Relaxed surfaces of GaCuSe2 (Pna21)

Miller indices refer to the conventional cell with roughly a = 6.8 Å, b = 7.9 Å, c = 6.5 Å. A slab's termination, or an adsorbate's site, needn't be the most stable one. Unless it was free, the lattice is the bulk crystal's, which may come from another functional.

A (121) slab (16 Cu, 16 Ga and 32 Se atoms), relaxed in r2SCAN+rVV10 with the first 24 atoms held:
64
Lattice="9.3696 0 0 -0.4079 12.2208 0 0 0 26.1963" pbc="T T F"
Se 7.49 1.042 11.175
Se 5.046 4.14 11.226
Se 2.614 7.173 11.239
Se 0.17 10.191 11.195
Se 3.606 0.486 11.724
Se 1.161 3.504 11.679
Se 8.112 6.547 11.684
Se 5.668 9.645 11.735
Cu 2.199 1.869 13.088
Ga 9.194 4.912 13.109
Ga 6.749 7.958 13.098
Cu 4.236 11.036 13.09
Ga 7.721 1.285 13.571
Cu 5.302 4.293 13.62
Cu 2.858 7.347 13.619
Ga 0.388 10.459 13.581
Se 0.565 0.555 14.235
Se 7.503 3.588 14.248
Se 5.059 6.606 14.204
Se 2.601 9.678 14.184
Se 3.631 2.962 14.693
Se 1.187 6.06 14.744
Se 8.087 9.121 14.733
Se 5.642 12.139 14.688
Ga 7.875 1.666 7.286
Se 0.16 7.649 7.528
Se 7.394 10.824 8.031
Se 2.71 4.796 8.141
Se 5.142 1.618 8.164
Ga 0.419 5.386 8.214
Cu 2.904 2.447 8.319
Ga 7.435 8.549 8.344
Cu 5.23 11.544 8.409
Se 1.155 0.961 8.584
Se 5.615 7.096 8.599
Se 7.981 4.065 8.681
Se 3.255 10.201 8.651
Cu 1.789 8.355 9.031
Cu 9.146 2.359 9.967
Ga 1.83 11.666 10.035
Cu 6.618 5.487 10.057
Ga 4.352 8.533 10.064
Cu 7.269 10.896 10.435
Ga 5.266 1.801 10.525
Ga 2.853 4.826 10.566
Cu 0.428 7.909 10.978
Cu 9.078 7.372 16.097
Ga 4.713 1.357 16.152
Ga 2.202 4.297 16.165
Cu 6.857 10.611 16.192
Ga 5.319 6.95 16.587
Ga 2.971 9.924 16.578
Cu 0.786 0.68 16.77
Cu 7.777 3.753 16.772
Se 0.598 3.026 17.345
Se 5.14 9.221 17.318
Se 2.627 12.207 17.312
Se 7.522 6.112 17.386
Ga -0.114 10.52 17.476
Cu 5.607 4.598 17.554
Se 3.533 5.651 17.707
Se 1.178 8.64 17.689
Se 6.103 2.356 17.806
Se 7.714 12.091 17.905

A (101) slab (12 Cu, 12 Ga and 24 Se atoms), relaxed in r2SCAN+rVV10 with the first 20 atoms held:
48
Lattice="7.8565 0 0 0 9.3696 0 0 0 29.099" pbc="T T F"
Ga 2.939 1.648 11.682
Cu 6.873 1.623 11.75
Se 2.979 8.805 12.668
Se 6.845 8.792 12.693
Cu 0.983 4.726 13.265
Ga 4.917 4.657 13.287
Se 2.917 3.319 13.447
Se 6.908 3.294 13.459
Ga 0.989 8.574 14.023
Cu 4.911 8.548 14.091
Se 4.939 6.347 15.034
Se 0.949 6.361 15.008
Ga 6.867 2.212 15.627
Cu 2.945 2.282 15.605
Se 4.877 0.849 15.8
Se 1.011 0.875 15.787
Ga 2.939 6.129 16.363
Cu 6.873 6.104 16.431
Se 2.979 3.916 17.349
Se 6.845 3.903 17.374
Se 6.995 3.874 7.631
Cu 6.699 6.054 8.067
Se 2.875 7.875 8.254
Se 6.841 8.199 8.757
Cu 1.172 9.165 9.055
Ga 4.591 8.948 9.43
Cu 5.613 4.077 9.548
Ga 0.322 3.972 9.672
Se 0.963 1.756 10.316
Se 4.893 1.838 10.282
Cu 2.981 7.445 10.652
Ga 6.952 7.101 10.975
Se 1.114 5.748 11.086
Se 4.921 5.729 11.071
Ga 4.912 9.195 18.024
Cu 1.03 9.29 18.024
Se 2.92 7.813 18.083
Se 6.908 7.819 18.111
Ga 1.014 3.676 18.754
Cu 4.909 3.799 18.873
Se 4.878 1.473 19.743
Se 0.751 1.519 19.757
Ga 6.646 6.165 19.839
Cu 2.889 6.897 20.357
Se 0.928 5.35 20.463
Ga 2.803 0.669 20.605
Se 4.703 5.316 20.693
Se 2.658 8.391 22.137

A (112) slab (16 Cu, 16 Ga and 32 Se atoms), relaxed in r2SCAN+rVV10 with the first 24 atoms held:
64
Lattice="10.3697 0 0 -1.5352 12.1308 0 0 0 24.8689" pbc="T T F"
Se 9.253 4.157 10.47
Cu 7.038 11.758 10.505
Se 7.739 9.49 10.933
Cu 7.026 4.928 10.988
Se 5.542 3.058 11.175
Cu 3.343 10.673 11.191
Se 4.063 8.426 11.616
Cu 3.331 3.843 11.674
Se 1.889 1.943 11.88
Ga -0.402 9.535 11.872
Ga -0.329 2.789 12.303
Se 0.41 7.31 12.321
Se 8.583 0.869 12.548
Ga 6.281 8.444 12.562
Ga 6.355 1.697 12.992
Se 7.069 6.202 13.011
Cu 2.621 7.423 13.244
Se 3.301 11.953 13.209
Cu 2.609 0.593 13.727
Se 3.322 5.155 13.672
Cu 9.296 6.338 13.929
Se -0.41 10.854 13.914
Se -0.354 4.091 14.355
Cu 7.749 11.639 14.413
Se 7.17 9.644 6.856
Se 6.993 2.608 7.478
Se 3.334 8.414 7.647
Ga 5.172 9.929 7.844
Ga 5.467 4.442 7.968
Se 3.351 1.423 8.105
Se -0.452 7.348 8.224
Cu 3.234 3.661 8.56
Se 9.962 0.464 8.719
Cu 1.243 8.89 8.677
Cu 7.789 8.397 8.754
Cu 8.884 2.504 8.859
Ga 5.545 1.578 9.127
Se 6.393 6.363 9.134
Ga 4.144 7.182 9.551
Se 4.854 11.529 9.642
Ga 1.688 0.678 9.77
Se 2.583 5.357 9.934
Ga 0.247 6.202 10.128
Se 1.102 10.588 10.306
Se 6.25 9.776 14.592
Ga 5.526 5.289 14.716
Se 6.378 3.015 15.074
Se 2.553 8.692 15.248
Ga 4.018 10.672 15.189
Ga 1.896 4.159 15.359
Se 2.664 1.895 15.751
Ga 0.3 9.449 15.807
Cu 6.825 7.961 15.941
Cu 8.656 3.069 15.973
Se 9.142 7.543 16.02
Cu 4.953 1.49 16.198
Se 9.053 0.806 16.49
Cu 3.219 6.9 16.594
Ga 0.955 0.475 16.711
Se 5.486 6.302 16.853
Ga 9.522 5.213 17.036
Se 4.21 11.768 17.223
Se 1.681 5.299 17.418
Se 0.408 10.786 17.753

A (112) slab (16 Cu, 16 Ga and 32 Se atoms), relaxed in r2SCAN+rVV10 with the first 24 atoms held:
64
Lattice="10.3697 0 0 -1.5352 12.1308 0 0 0 24.8689" pbc="T T F"
Se 9.253 4.157 10.47
Cu 7.038 11.758 10.505
Se 7.739 9.49 10.933
Cu 7.026 4.928 10.988
Se 5.542 3.058 11.175
Cu 3.343 10.673 11.191
Se 4.063 8.426 11.616
Cu 3.331 3.843 11.674
Se 1.889 1.943 11.88
Ga -0.402 9.535 11.872
Ga -0.329 2.789 12.303
Se 0.41 7.31 12.321
Se 8.583 0.869 12.548
Ga 6.281 8.444 12.562
Ga 6.355 1.697 12.992
Se 7.069 6.202 13.011
Cu 2.621 7.423 13.244
Se 3.301 11.953 13.209
Cu 2.609 0.593 13.727
Se 3.322 5.155 13.672
Cu 9.296 6.338 13.929
Se -0.41 10.854 13.914
Se -0.354 4.091 14.355
Cu 7.749 11.639 14.413
Se 7.186 9.688 6.883
Se 6.994 2.623 7.464
Se 3.347 8.414 7.655
Ga 5.433 4.469 7.877
Ga 5.177 9.935 7.862
Se 3.341 1.426 8.099
Se -0.451 7.359 8.238
Cu 3.227 3.68 8.489
Se 9.962 0.471 8.731
Cu 1.256 8.888 8.675
Cu 7.773 8.384 8.753
Cu 8.878 2.51 8.852
Ga 5.544 1.606 9.106
Se 6.389 6.351 9.136
Ga 4.147 7.163 9.557
Se 4.847 11.55 9.644
Ga 1.696 0.68 9.768
Se 2.58 5.337 9.921
Ga 0.255 6.196 10.131
Se 1.103 10.585 10.309
Se 6.256 9.776 14.593
Ga 5.524 5.295 14.714
Se 6.373 3.019 15.075
Se 2.559 8.69 15.249
Ga 4.025 10.668 15.187
Ga 1.892 4.16 15.361
Se 2.663 1.895 15.751
Ga 0.307 9.45 15.808
Cu 6.855 7.965 15.942
Cu 8.648 3.06 15.966
Se 9.162 7.542 16.02
Cu 4.951 1.488 16.195
Se 9.05 0.801 16.5
Cu 3.182 6.881 16.601
Ga 0.953 0.474 16.712
Se 5.467 6.339 16.835
Ga 9.493 5.194 17.049
Se 4.218 11.77 17.219
Se 1.664 5.282 17.429
Se 0.415 10.789 17.752

A (321) slab (24 Cu, 24 Ga and 48 Se atoms), relaxed in r2SCAN+rVV10 with the first 38 atoms held:
96
Lattice="12.2276 0 0 1.8191 15.045 0 0 0 25.3868" pbc="T T F"
Se 8.699 1.953 10.847
Se 3.082 5.675 10.816
Se 9.629 9.433 10.798
Se 3.932 13.229 10.826
Cu 6.36 2.513 11.043
Cu 13.84 13.795 11.042
Ga 12.987 6.29 11.085
Ga 7.319 10.06 11.092
Se 5.13 0.585 11.739
Se 11.706 4.34 11.766
Se 6.009 8.136 11.794
Se 12.565 11.909 11.771
Cu 0.907 2.433 12.035
Ga 7.462 6.219 11.968
Ga 1.794 9.989 11.974
Cu 8.387 13.715 12.034
Se 11.877 0.509 12.688
Se 6.195 4.267 12.671
Se 12.726 8.063 12.698
Se 7.084 11.832 12.72
Cu 10.406 8.629 12.915
Cu 4.746 12.392 12.916
Ga 9.553 1.124 12.958
Ga 3.885 4.894 12.964
Se 9.132 6.743 13.643
Se 3.515 10.464 13.612
Se 10.091 14.219 13.639
Se 2.576 2.97 13.666
Ga 4.028 1.053 13.84
Ga 10.588 4.823 13.847
Cu 4.953 8.549 13.907
Cu 11.521 12.312 13.908
Se 4.581 14.146 14.543
Se 9.293 2.897 14.571
Se 3.651 6.666 14.593
Se 10.262 10.388 14.561
Cu 6.973 3.463 14.788
Cu 1.312 7.226 14.789
Se 3.542 12.166 6.933
Se 8.177 1.14 7.161
Se 5.049 7.021 7.526
Cu 1.479 11.548 7.58
Se 11.611 10.727 7.794
Se 11.161 3.52 7.853
Se 6.25 14.819 7.922
Ga 1.124 4.819 8.025
Ga 6.113 1.432 8.098
Cu 5.985 8.946 8.167
Cu 13.213 9.289 8.729
Ga 12.075 1.632 8.835
Ga 6.376 5.666 8.824
Cu 7.567 13.105 8.784
Se 13.074 14.497 8.84
Se 12.256 7.057 8.913
Se 5.324 3.482 9.015
Se 6.541 10.972 9.002
Ga 4.095 11.538 9.067
Ga 8.984 0.168 9.185
Cu 2.988 3.954 9.175
Cu 10.055 7.446 9.642
Se 8.543 5.661 9.829
Se 1.933 1.985 9.919
Cu 4.593 7.49 9.912
Se 3.012 9.461 9.925
Cu 10.175 3.652 10.028
Ga 10.999 11.324 9.987
Se 9.54 13.291 9.973
Ga 3.412 0.048 10.098
Ga 7.901 11.024 14.881
Ga 2.27 14.855 14.866
Se 5.755 1.485 15.429
Se 12.357 5.235 15.446
Se 6.783 8.937 15.443
Se 13.193 12.848 15.53
Ga 2.407 10.916 15.741
Ga 9.122 14.62 15.847
Cu 1.692 3.308 15.916
Cu 8.062 6.876 15.856
Ga 11.236 8.923 16.124
Cu 5.588 12.82 16.162
Se 0.276 1.412 16.622
Se 6.802 5.045 16.55
Se 1.284 8.912 16.585
Se 7.865 12.662 16.611
Cu 10.153 2.111 16.766
Cu 4.289 2.602 16.758
Ga 4.526 5.718 16.774
Cu 12.577 14.735 16.851
Ga 5.113 9.276 17.081
Ga 10.78 5.431 17.255
Se 9.795 7.601 17.417
Se 4.143 11.415 17.354
Se 8.675 0.334 17.598
Se 2.983 4.134 17.736
Se 4.286 7.571 18.315
Se 10.081 3.714 18.5

A (320) slab (24 Cu, 24 Ga and 48 Se atoms), relaxed in r2SCAN+rVV10 with the first 32 atoms held:
96
Lattice="6.4795 0 0 0 27.1798 0 0 0 23.9846" pbc="T T F"
Cu 3.265 3.906 10.986
Se 5.655 3.948 10.991
Cu 0.026 6.206 11.042
Se 2.416 6.163 11.038
Cu 3.265 10.703 10.985
Se 5.655 10.686 11.024
Se 2.424 12.949 11.012
Ga 6.474 12.961 10.99
Ga 3.234 17.523 11.046
Se 5.664 17.498 11.045
Se 2.424 19.794 10.983
Ga 6.474 19.768 10.983
Ga 3.234 24.33 11.039
Se 5.664 24.343 11.016
Cu 0.026 26.589 11.043
Se 2.416 26.606 11.004
Se 2.424 2.798 12.94
Ga 6.474 2.772 12.939
Cu 3.265 14.089 12.942
Se 5.655 14.132 12.947
Cu 3.265 20.886 12.941
Ga 6.474 23.145 12.946
Ga 3.234 0.527 13.002
Se 5.664 0.501 13.001
Ga 3.234 7.334 12.995
Se 5.664 7.346 12.973
Cu 0.026 9.592 13
Se 2.416 9.61 12.961
Se 2.416 16.347 12.994
Cu 0.026 16.389 12.999
Se 5.655 20.869 12.98
Se 2.424 23.132 12.968
Se 2.359 26.643 6.683
Se 2.425 19.983 6.811
Se 5.685 10.672 6.887
Se 5.623 17.435 6.875
Se 2.38 13.18 7.005
Se 5.632 24.225 6.976
Se 5.662 3.859 7.092
Se 2.428 6.179 7.183
Ga 0.328 19.293 7.494
Cu 3.534 11.254 7.555
Cu 0.182 12.643 7.638
Cu 3.491 18.063 7.632
Ga 0.261 26.181 7.574
Cu 0.209 5.834 7.859
Ga 3.5 4.264 7.964
Ga 3.575 24.968 7.994
Cu 3.256 0.136 8.846
Ga 6.432 9.755 8.898
Cu 6.458 16.579 8.935
Cu 3.288 20.661 8.895
Se 2.418 9.688 8.973
Ga 3.189 14.119 8.994
Se 5.689 20.917 9.022
Cu 0.068 23.228 9.024
Se 5.638 0.46 9.067
Se 2.447 2.497 9.119
Ga 0.031 2.779 9.061
Ga 3.209 7.451 9.13
Se 5.662 14.242 9.087
Se 2.399 16.471 9.071
Se 2.465 23.122 9.067
Se 5.632 7.437 9.154
Se 2.393 12.859 14.83
Se 5.639 3.824 14.913
Se 2.422 6.053 14.898
Ga 6.448 12.844 14.855
Ga 3.271 17.516 14.923
Se 5.687 17.798 14.866
Se 2.398 19.835 14.918
Se 5.705 24.353 14.917
Ga 6.429 6.176 14.99
Se 5.658 10.607 15.012
Cu 3.308 24.247 14.961
Se 2.45 26.558 14.963
Cu 3.218 3.717 15.05
Ga 3.192 10.54 15.087
Cu 0.017 20.159 15.139
Cu 0.048 26.814 15.089
Ga 0.26 16.031 16.021
Ga 0.335 22.507 15.991
Cu 3.449 14.461 16.126
Cu 3.421 7.652 16.346
Cu 0.251 2.232 16.353
Cu 0.294 9.041 16.429
Ga 3.501 21.294 16.41
Ga 3.568 1.002 16.491
Se 5.667 14.116 16.802
Se 2.422 16.436 16.892
Se 5.62 7.115 16.98
Se 2.392 23.25 17.008
Se 2.384 2.86 17.11
Se 2.445 9.623 17.097
Se 5.665 0.312 17.173
Se 5.599 20.832 17.302

A (112) slab (16 Cu, 16 Ga and 32 Se atoms), relaxed in r2SCAN+rVV10 with the first 24 atoms held:
64
Lattice="10.3697 0 0 -1.5352 12.1308 0 0 0 25.0405" pbc="T T F"
Cu 3.331 0.382 10.494
Ga -0.402 6.074 10.693
Se 0.354 10.613 10.701
Se 0.41 3.849 11.142
Ga 8.506 11.459 11.123
Ga 6.281 4.983 11.382
Se 7.048 9.539 11.368
Se 7.069 2.741 11.831
Ga 4.82 10.367 11.813
Se 3.301 8.492 12.03
Cu 2.621 3.963 12.064
Se 3.322 1.694 12.493
Cu 1.074 9.263 12.548
Cu 9.296 2.878 12.75
Se -0.41 7.393 12.734
Se 10.016 0.63 13.176
Cu 7.749 8.178 13.233
Ga 5.55 1.739 13.432
Se 6.307 6.278 13.439
Ga 4.089 7.124 13.862
Se 4.828 11.645 13.881
Ga 1.864 0.648 14.121
Se 2.631 5.204 14.107
Ga 0.402 6.032 14.552
Se 9.852 3.614 7.017
Se 8.929 9.134 7.403
Se 6.265 2.803 7.673
Cu 0.324 5.484 7.886
Se 4.946 8.253 8.09
Cu 8.17 11.077 8.217
Cu 7.97 4.306 8.303
Se 2.575 1.629 8.553
Ga 0.645 9.388 8.55
Ga 3.194 9.736 8.554
Ga 4.352 3.142 8.886
Ga 0.419 2.652 8.964
Cu 7.121 8.795 8.999
Se 1.233 7.043 9.231
Se 9.173 0.795 9.412
Cu 6.826 1.651 9.665
Se 7.719 6.111 9.792
Cu 3.62 7.377 9.855
Se 3.99 11.672 9.978
Se 4.074 4.977 10.449
Se 1.274 10.568 14.612
Se 9.061 4.278 14.768
Cu 7.019 11.979 14.877
Se 7.724 9.466 15.365
Se 5.511 2.995 15.483
Cu 6.793 5.129 15.494
Ga -0.305 9.129 15.577
Se 4.168 8.523 15.848
Cu 3.52 11.044 15.751
Ga 9.9 2.404 15.922
Cu 3.293 3.897 16.106
Se 1.817 1.943 16.216
Ga 6.366 7.635 16.245
Se 0.426 7.184 16.706
Ga 6.175 1.111 16.824
Cu 2.782 6.918 16.89
Se 8.562 0.835 17.067
Se 6.306 5.779 17.739
Se 3.252 11.848 17.913
Se 3.905 5.241 17.976

A (122) slab (20 Cu, 20 Ga and 40 Se atoms), relaxed in r2SCAN+rVV10 with the first 32 atoms held:
80
Lattice="10.1837 0 0 -4.1226 14.4295 0 0 0 25.8973" pbc="T T F"
Cu 4.742 0.207 10.817
Cu 6.256 3.814 10.816
Ga 7.797 7.353 10.821
Ga -0.882 10.957 10.812
Se 8.287 2.916 11.759
Se -0.331 6.538 11.799
Se 1.176 10.172 11.793
Se 2.646 13.766 11.759
Ga 2.705 3.181 12.361
Ga 4.21 6.785 12.353
Cu 5.711 10.341 12.403
Cu -2.959 13.948 12.402
Se 3.195 0.814 12.535
Se 4.761 4.436 12.575
Se 6.268 8.02 12.588
Se -2.446 11.615 12.554
Ga 7.797 1.004 13.165
Ga -0.882 4.608 13.157
Cu 0.619 8.287 13.162
Cu 2.133 11.894 13.161
Se 9.853 0.189 14.143
Se 1.176 3.823 14.138
Se 2.646 7.418 14.103
Se 4.164 10.996 14.104
Ga 4.21 0.437 14.698
Cu 5.711 3.993 14.748
Cu 7.225 7.599 14.747
Ga -1.417 11.262 14.706
Se 6.268 1.671 14.933
Se 7.738 5.266 14.898
Se -0.928 8.895 14.88
Se 0.639 12.517 14.92
Se 3.945 4.737 6.807
Se 2.369 1.16 6.955
Se 0.415 6.113 7.549
Se 8.947 2.691 7.663
Se 1.887 9.871 7.655
Se 3.323 13.61 7.734
Ga 3.241 3.041 8.192
Cu 0.224 8.317 8.151
Cu 1.554 12.12 8.151
Ga 7.044 1.472 8.252
Ga -1.405 4.969 8.356
Cu 4.437 5.995 8.632
Ga -2.127 14.243 8.757
Se -1.678 9.174 9.334
Se 6.759 5.716 9.394
Cu 6.435 10.019 9.436
Se -0.316 12.848 9.414
Se 5.202 2.13 9.521
Cu -0.385 2.367 9.934
Cu 0.959 5.868 9.872
Ga 2.546 9.492 9.862
Ga 4.185 13.178 9.944
Se 1.731 3.539 10.151
Se 3.138 7.129 10.205
Se 0.182 0.017 10.295
Se 4.573 10.829 10.335
Cu 2.096 5.571 15.503
Ga 3.505 9.16 15.538
Cu 0.687 1.853 15.645
Ga 4.983 12.77 15.56
Se 5.71 8.494 16.433
Se -3.046 11.884 16.427
Se 2.963 1.462 16.468
Se 4.165 4.596 16.529
Cu -2.275 13.985 16.648
Cu 2.075 11.976 16.716
Cu 7.523 1.348 16.937
Ga -1.202 4.825 17.01
Ga 0.022 8.488 17.143
Ga 5.624 6.281 17.159
Se 0.735 6.168 17.333
Se 2.14 9.72 17.394
Se 3.735 13.445 17.429
Se -0.717 2.546 17.463
Cu 7.294 9.833 17.589
Ga 6.108 3.165 17.81
Se 7.226 5.435 18.654
Se -1.334 9.007 18.971
